Relaxed surfaces of RbMo2Ta7N10 (P63/mmc)

Miller indices refer to the conventional cell with roughly a = 2.9 Å, c = 59.4 Å. A slab's termination, or an adsorbate's site, needn't be the most stable one. Unless it was free, the lattice is the bulk crystal's, which may come from another functional.

A (0001) slab (8 Mo, 40 N, 4 Rb and 28 Ta atoms), relaxed in r2SCAN+rVV10:
80
Lattice="2.9327 0 0 0 5.0796 0 0 0 75.3484" pbc="T T F"
Rb 0 5.051 8.108
N 0 1.697 10.145
N 1.466 4.228 10.15
Mo 1.466 0.852 11.327
Mo 0 3.379 11.321
N 0 1.694 12.761
N 1.466 4.232 12.761
Ta 1.466 0.846 14.17
Ta 0 3.387 14.169
N 0 1.693 15.618
N 1.466 4.233 15.618
Ta 1.466 0.847 17.053
Ta 0 3.387 17.053
N 0 1.694 18.494
N 1.466 4.233 18.494
Ta 1.466 0.847 19.932
Ta 0 3.387 19.932
N 0 1.694 21.372
N 1.466 4.233 21.372
Ta 1.466 0.847 22.811
Ta 0 3.387 22.811
N 0 1.694 24.251
N 1.466 4.233 24.251
Ta 1.466 0.847 25.69
Ta 0 3.387 25.69
N 0 1.694 27.129
N 1.466 4.233 27.129
Ta 1.466 0.847 28.569
Ta 0 3.387 28.569
N 0 1.694 30.005
N 1.466 4.233 30.005
Ta 1.466 0.847 31.452
Ta 0 3.387 31.452
N 0 1.694 32.865
N 1.466 4.233 32.865
Mo 1.466 0.847 34.292
Mo 0 3.387 34.292
N 0 1.694 35.483
N 1.466 4.233 35.483
Rb 0 0 37.674
Rb 1.466 2.54 37.674
N 1.466 0.846 39.866
N 0 3.386 39.866
Mo 0 1.693 41.056
Mo 1.466 4.233 41.056
N 1.466 0.846 42.483
N 0 3.386 42.483
Ta 0 1.693 43.897
Ta 1.466 4.233 43.897
N 1.466 0.846 45.344
N 0 3.386 45.344
Ta 0 1.693 46.78
Ta 1.466 4.233 46.78
N 1.466 0.846 48.22
N 0 3.386 48.22
Ta 0 1.693 49.658
Ta 1.466 4.232 49.658
N 1.466 0.846 51.098
N 0 3.386 51.098
Ta 0 1.693 52.538
Ta 1.466 4.233 52.538
N 1.466 0.846 53.976
N 0 3.386 53.976
Ta 0 1.693 55.417
Ta 1.466 4.233 55.417
N 1.466 0.846 56.854
N 0 3.386 56.854
Ta 0 1.693 58.296
Ta 1.466 4.233 58.296
N 1.466 0.847 59.73
N 0 3.386 59.73
Ta 0 1.694 61.178
Ta 1.466 4.233 61.18
N 1.466 0.846 62.587
N 0 3.387 62.587
Mo 0 1.687 64.021
Mo 1.466 4.24 64.027
N 1.466 0.843 65.204
N 0 3.392 65.199
Rb 1.466 2.568 67.241

A (10-11) slab (20 Mo, 100 N, 10 Rb and 70 Ta atoms), relaxed in r2SCAN+rVV10 with the first 75 atoms held:
200
Lattice="2.9327 0 0 1.4664 59.5026 0 0 0 29.1445" pbc="T T F"
N 1.466 13.158 12.185
N 1.466 16.033 12.308
N 1.466 54.409 12.252
N 1.466 18.908 12.43
N 1.466 57.025 12.364
Mo 2.933 3.09 12.602
N 1.466 21.782 12.553
Ta 2.933 5.927 12.723
N 1.466 24.64 12.675
Ta 2.933 8.807 12.846
N 1.466 27.255 12.787
Ta 2.933 11.683 12.969
Mo 1.466 32.823 13.025
Ta 2.933 14.559 13.092
Ta 1.466 35.661 13.146
Ta 2.933 17.436 13.215
Ta 2.933 20.312 13.338
Ta 1.466 38.541 13.269
Rb 2.933 59.177 13.304
Ta 1.466 41.416 13.392
Ta 2.933 23.192 13.461
Ta 1.466 44.293 13.515
Mo 2.933 26.029 13.582
Ta 1.466 47.169 13.638
N 2.933 31.597 13.82
Ta 1.466 50.045 13.761
N 2.933 34.212 13.932
Ta 1.466 52.925 13.884
Mo 1.466 55.762 14.005
N 2.933 37.07 14.054
N 2.933 1.828 14.243
N 2.933 39.944 14.177
N 2.933 42.819 14.299
N 2.933 4.443 14.355
N 2.933 45.694 14.422
N 2.933 7.301 14.477
N 2.933 48.569 14.545
N 2.933 10.174 14.599
Rb 1.466 29.372 14.572
N 2.933 13.05 14.722
N 2.933 51.443 14.668
N 2.933 15.925 14.845
N 2.933 54.301 14.79
N 2.933 56.916 14.902
N 2.933 18.8 14.968
Mo 1.466 2.981 15.14
N 2.933 21.674 15.091
N 2.933 24.531 15.213
Ta 1.466 5.819 15.261
N 2.933 27.147 15.325
Ta 1.466 8.699 15.384
Ta 1.466 11.575 15.507
Ta 1.466 14.451 15.63
Mo 2.933 32.715 15.562
Ta 2.933 35.552 15.684
Ta 1.466 17.327 15.752
Ta 2.933 38.432 15.807
Rb 1.466 59.069 15.841
Ta 1.466 20.203 15.875
Ta 2.933 41.308 15.93
Ta 1.466 23.083 15.998
Mo 1.466 25.921 16.12
Ta 2.933 44.184 16.052
Ta 2.933 47.061 16.175
Ta 2.933 49.936 16.298
N 1.466 31.489 16.357
Ta 2.933 52.816 16.421
N 1.466 34.104 16.469
Mo 2.933 55.654 16.542
N 1.466 36.962 16.591
N 1.466 39.835 16.714
N 1.466 1.719 16.78
N 1.466 42.711 16.837
N 1.466 4.335 16.892
N 1.466 45.586 16.96
Mo 1.466 33.119 8.111
Ta 1.466 35.887 8.107
Ta 1.466 38.775 8.2
Ta 1.466 41.636 8.307
Ta 1.466 44.502 8.437
Rb 1.466 29.233 8.623
N 2.933 31.899 8.62
Ta 1.466 47.365 8.553
Ta 1.466 50.215 8.691
Ta 1.466 53.072 8.835
N 2.933 34.487 8.939
N 2.933 37.308 9.003
N 2.933 40.168 9.118
Mo 1.466 55.796 9.065
N 2.933 2.301 9.199
N 2.933 43.033 9.237
N 2.933 45.897 9.362
N 2.933 4.785 9.494
N 2.933 48.757 9.491
N 2.933 7.562 9.607
N 2.933 51.604 9.625
N 2.933 10.415 9.719
N 2.933 56.954 9.687
N 2.933 13.276 9.839
N 2.933 54.405 9.784
Mo 1.466 3.214 10.016
N 2.933 16.145 9.962
Ta 1.466 6.103 10.144
N 2.933 19.016 10.082
Rb 1.466 59.315 10.084
N 2.933 21.892 10.211
N 2.933 27.314 10.228
Ta 1.466 8.962 10.26
Ta 1.466 11.819 10.378
N 2.933 24.733 10.352
Ta 1.466 14.686 10.499
Mo 2.933 32.941 10.512
Ta 1.466 17.555 10.621
Ta 2.933 35.8 10.628
Ta 1.466 20.426 10.745
Ta 2.933 38.665 10.726
Ta 2.933 41.53 10.843
Ta 1.466 23.303 10.881
Mo 1.466 26.198 11.008
Ta 2.933 44.396 10.968
Ta 2.933 47.261 11.091
N 1.466 31.752 11.23
Ta 2.933 50.124 11.222
N 1.466 34.346 11.413
Ta 2.933 52.988 11.363
N 1.466 37.195 11.519
Mo 2.933 55.861 11.501
N 1.466 1.972 11.636
N 1.466 40.059 11.635
Rb 2.933 29.521 11.776
N 1.466 42.926 11.756
N 1.466 4.558 11.859
N 1.466 45.796 11.879
N 1.466 7.418 11.958
N 1.466 48.663 12.005
N 1.466 10.289 12.072
N 1.466 51.53 12.134
N 1.466 7.212 17.013
N 1.466 10.08 17.141
N 1.466 48.458 17.074
N 1.466 51.326 17.189
N 1.466 12.947 17.265
N 1.466 54.187 17.298
N 1.466 15.817 17.389
Rb 2.933 29.224 17.366
N 1.466 18.685 17.51
N 1.466 56.786 17.512
Mo 2.933 2.881 17.644
N 1.466 21.549 17.626
N 1.466 24.399 17.732
Ta 2.933 5.753 17.785
Ta 2.933 8.619 17.924
N 1.466 26.992 17.915
Ta 2.933 11.482 18.055
Mo 1.466 32.545 18.137
Ta 2.933 14.347 18.177
Ta 2.933 17.214 18.301
Ta 1.466 35.44 18.264
Ta 2.933 20.079 18.418
Ta 1.466 38.317 18.4
Ta 2.933 22.944 18.517
Ta 1.466 41.188 18.522
Mo 2.933 25.803 18.633
Ta 1.466 44.057 18.644
N 2.933 34.01 18.794
Ta 1.466 46.92 18.762
N 2.933 31.429 18.916
N 2.933 36.851 18.934
Ta 1.466 49.775 18.876
Ta 1.466 52.626 18.97
Rb 2.933 58.924 19.019
N 2.933 39.727 19.063
Mo 1.466 55.535 19.058
N 2.933 42.599 19.185
N 2.933 45.47 19.309
N 2.933 4.334 19.365
N 2.933 48.338 19.432
N 2.933 1.782 19.455
N 2.933 7.137 19.522
N 2.933 51.201 19.553
N 2.933 9.985 19.655
N 2.933 53.988 19.692
N 2.933 12.846 19.783
N 2.933 15.711 19.907
N 2.933 18.575 20.026
Mo 1.466 2.94 20.083
N 2.933 21.436 20.141
N 2.933 56.458 20.083
N 2.933 24.256 20.206
Ta 1.466 5.669 20.312
Ta 1.466 8.527 20.454
N 2.933 26.844 20.524
Rb 1.466 29.5 20.511
Ta 1.466 11.378 20.591
Ta 1.466 14.242 20.707
Ta 1.466 17.107 20.837
Ta 1.466 19.969 20.945
Ta 1.466 22.855 21.038
Mo 1.466 25.623 21.035
Rb 1.466 55.042 22.094

A (10-12) slab (20 Mo, 100 N, 10 Rb and 70 Ta atoms), relaxed in r2SCAN+rVV10 with the first 74 atoms held:
200
Lattice="2.9327 0 0 0 59.665 0 0 0 29.0233" pbc="T T F"
Ta 1.466 11.579 12.158
N 0 21.687 12.172
N 0 42.847 12.28
Ta 1.466 52.961 12.295
Ta 1.466 14.448 12.403
N 0 24.537 12.415
N 0 45.714 12.525
Mo 1.466 55.791 12.537
Ta 1.466 17.316 12.648
N 0 27.145 12.638
N 0 48.581 12.77
Ta 1.466 20.184 12.893
N 1.466 1.679 13.011
N 0 51.447 13.015
Ta 1.466 23.056 13.138
Mo 0 32.698 13.113
N 1.466 4.287 13.234
N 0 54.297 13.259
Mo 1.466 25.886 13.38
Ta 0 35.528 13.354
N 1.466 7.137 13.478
N 0 56.905 13.482
Ta 0 38.4 13.6
N 1.466 10.003 13.722
Ta 0 41.268 13.845
N 1.466 31.439 13.855
Mo 0 2.793 13.956
N 1.466 12.87 13.967
N 1.466 34.047 14.078
Ta 0 44.136 14.09
Ta 0 5.623 14.198
N 1.466 15.737 14.212
N 1.466 36.897 14.321
Ta 0 47.005 14.335
Ta 0 8.495 14.443
N 1.466 18.605 14.457
Rb 0 29.184 14.512
Rb 1.466 59.016 14.512
N 1.466 39.763 14.566
Ta 0 49.873 14.58
Ta 0 11.363 14.688
N 1.466 21.47 14.702
N 1.466 42.63 14.811
Ta 0 52.745 14.825
Ta 0 14.232 14.933
N 1.466 24.321 14.946
N 1.466 45.498 15.056
Mo 0 55.575 15.067
Ta 0 17.1 15.179
N 1.466 26.929 15.169
N 1.466 48.365 15.301
Ta 0 19.968 15.424
N 0 1.462 15.542
N 1.466 51.231 15.546
Mo 1.466 32.481 15.643
Ta 0 22.84 15.669
N 0 4.07 15.765
N 1.466 54.081 15.789
Mo 0 25.67 15.911
Ta 1.466 35.311 15.885
N 0 6.921 16.008
N 1.466 56.689 16.012
Ta 1.466 38.183 16.13
N 0 9.786 16.253
N 0 31.223 16.385
Ta 1.466 41.051 16.375
Mo 1.466 2.577 16.487
N 0 12.654 16.498
N 0 33.831 16.608
Ta 1.466 43.92 16.62
Ta 1.466 5.407 16.728
N 0 15.521 16.743
N 0 36.681 16.852
Ta 1.466 46.788 16.866
N 1.466 2.383 7.959
Mo 0 33.206 8.215
Ta 0 35.972 8.33
N 1.466 4.85 8.393
Ta 0 38.854 8.546
Rb 1.466 59.588 8.518
N 1.466 7.621 8.622
Rb 0 29.3 8.568
N 1.466 31.965 8.669
Mo 0 3.282 8.835
Ta 0 41.71 8.777
N 1.466 10.463 8.856
Ta 0 44.571 9.031
Ta 0 6.146 9.104
N 1.466 13.313 9.103
N 1.466 34.538 9.101
Ta 0 8.991 9.336
N 1.466 16.17 9.347
N 1.466 37.352 9.286
Ta 0 47.43 9.269
N 1.466 40.207 9.522
Ta 0 50.279 9.526
Ta 0 11.837 9.576
N 1.466 19.032 9.589
Ta 0 14.691 9.821
N 1.466 21.899 9.836
N 1.466 43.066 9.765
Ta 0 53.13 9.764
N 1.466 45.926 10.013
Ta 0 17.55 10.065
N 1.466 24.731 10.098
N 1.466 27.315 10.084
Mo 0 55.866 10.092
Ta 0 20.412 10.309
N 1.466 48.784 10.262
N 0 1.949 10.379
N 1.466 51.635 10.51
Ta 0 23.28 10.566
Mo 1.466 32.923 10.606
N 0 4.528 10.745
Mo 0 26.166 10.816
Ta 1.466 35.776 10.845
N 1.466 54.448 10.755
N 1.466 57.018 10.815
N 0 7.379 10.967
Ta 1.466 38.635 11.065
N 0 10.233 11.201
N 0 31.705 11.271
Ta 1.466 41.493 11.305
Mo 1.466 3.031 11.419
N 0 13.09 11.447
N 0 34.289 11.567
Ta 1.466 44.354 11.553
Ta 1.466 5.863 11.672
N 0 15.957 11.691
Rb 1.466 29.452 11.726
Rb 0 59.266 11.696
N 0 37.131 11.794
Ta 1.466 47.218 11.797
Ta 1.466 8.728 11.914
N 0 18.824 11.935
N 0 39.988 12.032
Ta 1.466 50.082 12.047
Ta 1.466 8.286 16.977
N 0 18.38 16.992
N 0 39.544 17.088
Ta 1.466 49.64 17.11
Ta 1.466 11.15 17.226
N 0 21.237 17.23
Rb 1.466 28.915 17.297
N 0 42.411 17.332
Rb 0 58.766 17.328
Ta 1.466 52.505 17.351
Ta 1.466 14.014 17.47
N 0 24.079 17.457
N 0 45.277 17.576
Mo 1.466 55.336 17.604
Ta 1.466 16.875 17.718
N 0 26.663 17.752
N 0 48.134 17.822
Ta 1.466 19.733 17.958
N 0 50.989 18.056
N 1.466 1.349 18.208
Ta 1.466 22.592 18.179
Mo 0 32.202 18.208
N 1.466 3.92 18.268
N 0 53.84 18.279
Mo 1.466 25.444 18.417
N 1.466 6.733 18.513
Ta 0 35.088 18.458
N 0 56.419 18.645
Ta 0 37.956 18.715
N 1.466 9.583 18.761
Mo 0 2.502 18.931
N 1.466 31.053 18.939
N 1.466 33.637 18.926
N 1.466 12.441 19.01
Ta 0 40.818 18.958
N 1.466 36.469 19.187
Ta 0 43.676 19.202
Ta 0 5.237 19.259
N 1.466 15.301 19.258
N 1.466 39.336 19.434
Ta 0 46.531 19.447
Ta 0 8.088 19.498
N 1.466 18.161 19.501
N 1.466 21.015 19.738
N 1.466 42.197 19.676
Ta 0 49.377 19.688
Ta 0 10.938 19.754
N 1.466 23.83 19.922
N 1.466 45.055 19.921
Ta 0 52.221 19.919
Ta 0 13.797 19.992
Ta 0 16.657 20.246
N 1.466 47.904 20.168
Mo 0 55.086 20.188
N 1.466 26.403 20.354
N 1.466 50.747 20.401
Ta 0 19.514 20.477
Rb 0 29.068 20.455
Rb 1.466 58.445 20.505
N 1.466 53.518 20.631
Ta 0 22.396 20.693
Mo 0 25.162 20.809
N 1.466 55.985 21.065

A (10-13) slab (20 Mo, 100 N, 10 Rb and 70 Ta atoms), relaxed in r2SCAN+rVV10 with the first 102 atoms held:
200
Lattice="2.9327 0 0 1.4664 59.9347 0 0 0 30.6339" pbc="T T F"
Ta 2.933 19.591 12.241
N 1.466 39.405 12.22
N 2.933 6.531 12.274
N 1.466 26.556 12.28
Ta 2.933 46.65 12.295
Mo 1.466 2.171 12.569
N 2.933 9.384 12.639
Ta 2.933 22.45 12.607
N 1.466 42.259 12.585
Ta 2.933 49.505 12.661
Ta 1.466 4.988 12.93
N 2.933 12.238 13.005
Mo 2.933 25.268 12.968
Mo 1.466 32.084 12.988
N 1.466 45.114 12.951
Ta 2.933 52.364 13.027
Rb 1.466 58.643 12.978
Ta 1.466 7.847 13.296
Ta 1.466 34.901 13.349
N 1.466 47.968 13.317
N 2.933 15.092 13.371
Mo 2.933 55.181 13.388
Ta 1.466 10.702 13.662
N 2.933 17.947 13.737
N 2.933 30.795 13.677
Ta 1.466 37.76 13.716
N 1.466 50.821 13.683
Ta 1.466 13.558 14.028
N 2.933 33.392 14.009
N 1.466 53.658 14.046
N 1.466 0.774 14.097
N 2.933 20.8 14.103
Ta 1.466 40.616 14.082
Rb 1.466 28.514 14.238
N 1.466 3.371 14.429
Ta 1.466 16.413 14.394
N 2.933 36.229 14.373
Ta 1.466 43.471 14.448
N 1.466 56.255 14.379
N 2.933 23.637 14.466
N 2.933 39.082 14.739
N 1.466 6.208 14.793
Ta 1.466 19.268 14.76
N 2.933 26.234 14.799
Ta 1.466 46.327 14.814
Mo 2.933 1.848 15.088
Ta 1.466 22.127 15.126
N 2.933 41.936 15.105
N 1.466 9.061 15.159
Ta 1.466 49.182 15.18
Ta 2.933 4.665 15.449
N 1.466 11.915 15.524
Mo 1.466 24.945 15.487
Mo 2.933 31.761 15.508
N 2.933 44.791 15.47
Ta 1.466 52.041 15.546
Rb 2.933 58.32 15.497
Ta 2.933 7.524 15.815
N 2.933 47.645 15.836
N 1.466 14.77 15.89
Ta 2.933 34.578 15.869
Mo 1.466 54.858 15.907
Ta 2.933 10.379 16.181
N 1.466 30.472 16.196
Ta 2.933 37.438 16.235
N 2.933 50.498 16.202
N 1.466 17.624 16.256
Ta 2.933 13.235 16.547
N 1.466 33.069 16.529
N 2.933 0.451 16.616
N 1.466 20.477 16.622
Ta 2.933 40.293 16.601
N 2.933 53.335 16.566
Rb 2.933 28.192 16.757
N 2.933 3.048 16.949
Ta 2.933 16.09 16.913
N 1.466 35.906 16.892
N 2.933 55.932 16.898
N 1.466 23.314 16.985
Ta 2.933 43.148 16.967
N 2.933 5.885 17.312
Ta 2.933 18.945 17.279
N 1.466 25.911 17.318
N 1.466 38.759 17.258
Ta 2.933 46.004 17.333
Mo 1.466 1.525 17.607
Ta 2.933 21.805 17.646
N 1.466 41.613 17.624
N 2.933 8.738 17.678
Ta 2.933 48.859 17.699
Ta 1.466 4.342 17.968
N 2.933 11.592 18.044
Mo 2.933 24.622 18.007
Mo 1.466 31.438 18.027
N 1.466 44.468 17.99
Rb 1.466 57.997 18.017
Ta 2.933 51.718 18.065
Ta 1.466 7.201 18.334
N 2.933 14.447 18.41
Ta 1.466 34.256 18.388
N 1.466 47.322 18.356
Mo 2.933 54.535 18.426
Mo 1.466 32.877 8.094
Ta 1.466 35.599 8.337
Rb 1.466 29.26 8.357
N 2.933 31.568 8.505
Ta 1.466 38.445 8.691
N 2.933 34.113 9.044
Ta 1.466 41.282 9.04
N 1.466 1.647 9.111
N 2.933 36.915 9.366
Ta 1.466 44.125 9.415
N 1.466 4.106 9.615
N 2.933 26.443 9.72
N 2.933 39.748 9.725
Rb 2.933 59.107 9.737
Ta 1.466 46.971 9.776
Mo 2.933 2.514 10.008
N 1.466 6.875 9.953
N 2.933 42.59 10.086
Ta 1.466 49.807 10.151
N 1.466 9.711 10.311
Ta 2.933 5.377 10.372
Mo 2.933 32.416 10.474
N 2.933 45.437 10.455
Ta 1.466 52.651 10.508
Mo 1.466 25.602 10.563
Ta 2.933 8.216 10.727
N 1.466 12.555 10.677
Ta 2.933 35.26 10.849
N 2.933 48.282 10.824
N 1.466 15.411 11.042
Mo 1.466 55.375 10.966
Ta 2.933 11.056 11.09
N 1.466 31.148 11.093
Ta 2.933 38.106 11.196
N 2.933 51.121 11.188
N 1.466 18.275 11.428
Rb 2.933 28.874 11.431
N 2.933 1.111 11.511
Ta 2.933 13.902 11.456
N 1.466 33.73 11.499
Ta 2.933 40.95 11.556
N 2.933 53.923 11.556
N 2.933 56.499 11.749
Ta 2.933 16.75 11.825
N 1.466 21.151 11.826
N 2.933 3.69 11.95
N 1.466 36.569 11.858
Ta 2.933 43.798 11.924
N 1.466 24.018 11.988
Ta 1.466 10.057 18.708
N 2.933 30.239 18.668
N 1.466 50.17 18.702
N 2.933 17.29 18.777
N 2.933 32.809 18.819
Ta 1.466 37.104 18.809
N 1.466 53.015 19.045
Ta 1.466 12.909 19.074
N 2.933 20.123 19.122
N 1.466 0.207 19.246
N 2.933 35.605 19.2
Ta 1.466 39.955 19.176
N 1.466 2.783 19.439
Ta 1.466 15.756 19.443
N 2.933 22.953 19.464
Ta 1.466 42.804 19.541
N 1.466 55.594 19.484
N 2.933 38.454 19.589
N 1.466 5.586 19.808
Ta 1.466 18.594 19.798
Rb 1.466 28.069 19.946
Ta 1.466 45.651 19.905
Mo 2.933 1.331 20.029
N 2.933 25.477 19.964
N 2.933 41.305 19.952
Ta 1.466 21.423 20.117
N 1.466 8.424 20.174
N 2.933 44.153 20.317
Ta 1.466 48.489 20.266
Ta 2.933 4.055 20.487
N 1.466 11.273 20.545
Mo 1.466 24.205 20.457
Ta 1.466 51.329 20.619
N 2.933 46.995 20.683
Ta 2.933 6.899 20.844
N 1.466 14.122 20.913
N 2.933 49.831 21.034
Mo 1.466 54.19 20.987
Ta 2.933 9.738 21.223
N 1.466 16.98 21.279
Rb 2.933 57.532 21.259
N 2.933 52.597 21.378
Ta 2.933 12.587 21.585
N 1.466 19.823 21.642
N 1.466 22.552 21.935
N 2.933 55.057 21.883
Ta 2.933 15.434 21.963
Ta 2.933 18.3 22.301
Ta 2.933 21.235 22.517

A (10-13) slab (20 Mo, 100 N, 10 Rb and 70 Ta atoms), relaxed in r2SCAN+rVV10 with the first 96 atoms held:
200
Lattice="2.9327 0 0 1.4664 59.9347 0 0 0 30.2357" pbc="T T F"
Ta 1.466 8.493 12.188
Ta 1.466 35.547 12.241
N 1.466 48.614 12.209
N 2.933 15.738 12.263
Mo 2.933 55.827 12.28
Ta 1.466 11.348 12.554
N 2.933 18.593 12.629
N 2.933 31.441 12.569
Ta 1.466 38.406 12.608
N 1.466 51.467 12.575
Ta 1.466 14.203 12.92
N 2.933 34.037 12.901
N 1.466 54.304 12.938
N 1.466 1.42 12.988
N 2.933 21.446 12.994
Ta 1.466 41.261 12.974
Rb 1.466 29.16 13.13
N 1.466 4.016 13.321
Ta 1.466 17.059 13.286
N 2.933 36.875 13.265
Ta 1.466 44.117 13.34
N 1.466 56.9 13.271
N 2.933 24.283 13.358
N 2.933 39.728 13.631
N 1.466 6.854 13.685
Ta 1.466 19.914 13.652
N 2.933 26.879 13.691
Ta 1.466 46.972 13.706
Mo 2.933 2.493 13.98
Ta 1.466 22.773 14.018
N 2.933 42.582 13.996
N 1.466 9.706 14.05
Ta 1.466 49.828 14.072
Ta 2.933 5.311 14.341
N 1.466 12.561 14.416
Mo 1.466 25.59 14.379
Mo 2.933 32.407 14.399
N 2.933 45.437 14.362
Ta 1.466 52.687 14.438
Rb 2.933 58.966 14.389
Ta 2.933 8.17 14.707
N 2.933 48.291 14.728
N 1.466 15.415 14.782
Ta 2.933 35.224 14.76
Mo 1.466 55.504 14.799
Ta 2.933 11.025 15.073
N 1.466 18.27 15.148
N 1.466 31.118 15.088
Ta 2.933 38.083 15.127
N 2.933 51.144 15.094
Ta 2.933 13.881 15.439
N 1.466 33.715 15.42
N 2.933 1.097 15.508
N 1.466 21.123 15.514
Ta 2.933 40.939 15.493
N 2.933 53.981 15.457
Rb 2.933 28.837 15.649
N 2.933 3.693 15.84
Ta 2.933 16.736 15.805
N 1.466 36.552 15.784
N 2.933 56.578 15.79
N 1.466 23.96 15.877
Ta 2.933 43.794 15.859
N 1.466 39.405 16.15
N 2.933 6.531 16.204
Ta 2.933 19.591 16.171
N 1.466 26.556 16.21
Ta 2.933 46.65 16.225
Mo 1.466 2.171 16.499
Ta 2.933 22.45 16.537
N 1.466 42.259 16.516
N 2.933 9.384 16.57
Ta 2.933 49.505 16.591
Ta 1.466 4.988 16.86
N 2.933 12.238 16.935
Mo 2.933 25.268 16.898
Mo 1.466 32.084 16.919
N 1.466 45.114 16.881
Rb 1.466 58.643 16.908
Ta 2.933 52.364 16.957
Ta 1.466 7.847 17.226
N 1.466 47.968 17.247
N 2.933 15.092 17.301
Ta 1.466 34.901 17.28
Mo 2.933 55.181 17.318
Ta 1.466 10.702 17.592
N 2.933 30.795 17.607
Ta 1.466 37.76 17.646
N 1.466 50.821 17.613
N 2.933 17.947 17.667
N 2.933 33.392 17.94
N 1.466 0.774 18.027
Ta 1.466 13.558 17.958
N 2.933 20.8 18.033
Ta 1.466 40.616 18.012
N 1.466 53.658 17.977
N 1.466 2.333 7.967
Rb 2.933 59.797 8.435
N 1.466 4.778 8.506
Mo 2.933 3.194 8.882
N 1.466 7.537 8.854
N 1.466 10.368 9.208
Ta 2.933 6.043 9.272
Mo 2.933 33.109 9.526
Ta 2.933 8.876 9.626
N 1.466 13.205 9.574
Ta 1.466 53.124 9.578
Ta 2.933 35.872 9.745
Mo 1.466 55.934 9.833
N 1.466 16.052 9.936
Rb 2.933 29.292 9.896
Ta 2.933 11.71 9.987
N 1.466 31.848 9.96
Ta 2.933 38.739 10.102
N 2.933 51.801 10.147
Ta 2.933 14.554 10.349
N 1.466 18.903 10.299
N 2.933 1.792 10.366
N 1.466 34.39 10.45
Ta 2.933 41.587 10.456
N 2.933 54.518 10.458
N 2.933 57.083 10.587
Ta 2.933 17.402 10.712
N 1.466 21.758 10.67
N 2.933 4.355 10.842
N 1.466 37.204 10.77
Ta 2.933 44.431 10.825
N 1.466 24.58 11.047
Ta 2.933 20.253 11.078
N 1.466 40.049 11.137
N 2.933 7.191 11.185
N 1.466 27.172 11.201
Ta 2.933 47.28 11.183
Mo 1.466 2.833 11.453
N 2.933 10.036 11.543
Ta 2.933 23.111 11.455
N 1.466 42.9 11.504
Ta 2.933 50.143 11.496
Rb 1.466 59.322 11.573
Ta 1.466 5.649 11.826
Mo 2.933 25.988 11.839
N 2.933 12.887 11.907
Mo 1.466 32.702 11.913
N 1.466 45.752 11.868
Ta 2.933 52.991 11.971
N 1.466 3.391 18.328
Ta 1.466 16.407 18.332
N 2.933 36.227 18.29
N 2.933 23.618 18.376
Rb 1.466 28.453 18.425
Ta 1.466 43.461 18.385
N 1.466 56.248 18.369
N 1.466 6.215 18.7
Ta 1.466 19.256 18.693
N 2.933 39.08 18.661
Ta 1.466 46.309 18.74
N 2.933 26.185 18.777
Mo 2.933 1.908 18.881
Ta 1.466 22.104 19.037
N 2.933 41.932 19.03
N 1.466 9.065 19.063
Ta 1.466 49.168 19.081
Ta 2.933 4.67 19.37
N 1.466 11.916 19.431
Mo 1.466 24.941 19.393
N 2.933 44.784 19.4
Mo 2.933 31.695 19.471
Ta 1.466 52.009 19.532
Ta 2.933 7.533 19.735
N 2.933 47.631 19.735
N 1.466 14.767 19.801
Ta 2.933 34.567 19.838
Mo 1.466 54.859 19.869
Ta 2.933 10.379 20.108
N 2.933 50.404 20.127
Rb 2.933 58.214 20.141
N 1.466 17.617 20.165
N 1.466 30.518 20.152
N 1.466 33.099 20.248
Ta 2.933 37.419 20.214
N 2.933 53.22 20.29
Ta 2.933 13.231 20.468
N 1.466 20.46 20.526
N 1.466 35.917 20.624
Ta 2.933 40.263 20.579
Ta 2.933 16.081 20.846
N 1.466 23.266 20.832
N 2.933 55.737 20.756
Ta 2.933 43.103 20.943
N 1.466 38.77 20.997
Ta 2.933 18.927 21.199
Ta 2.933 45.941 21.306
N 1.466 25.819 21.365
N 1.466 41.623 21.365
Ta 2.933 21.798 21.541
Ta 2.933 48.783 21.524
Rb 2.933 28.467 21.587
N 1.466 44.484 21.736
Mo 2.933 24.558 21.771
N 1.466 47.367 22.039
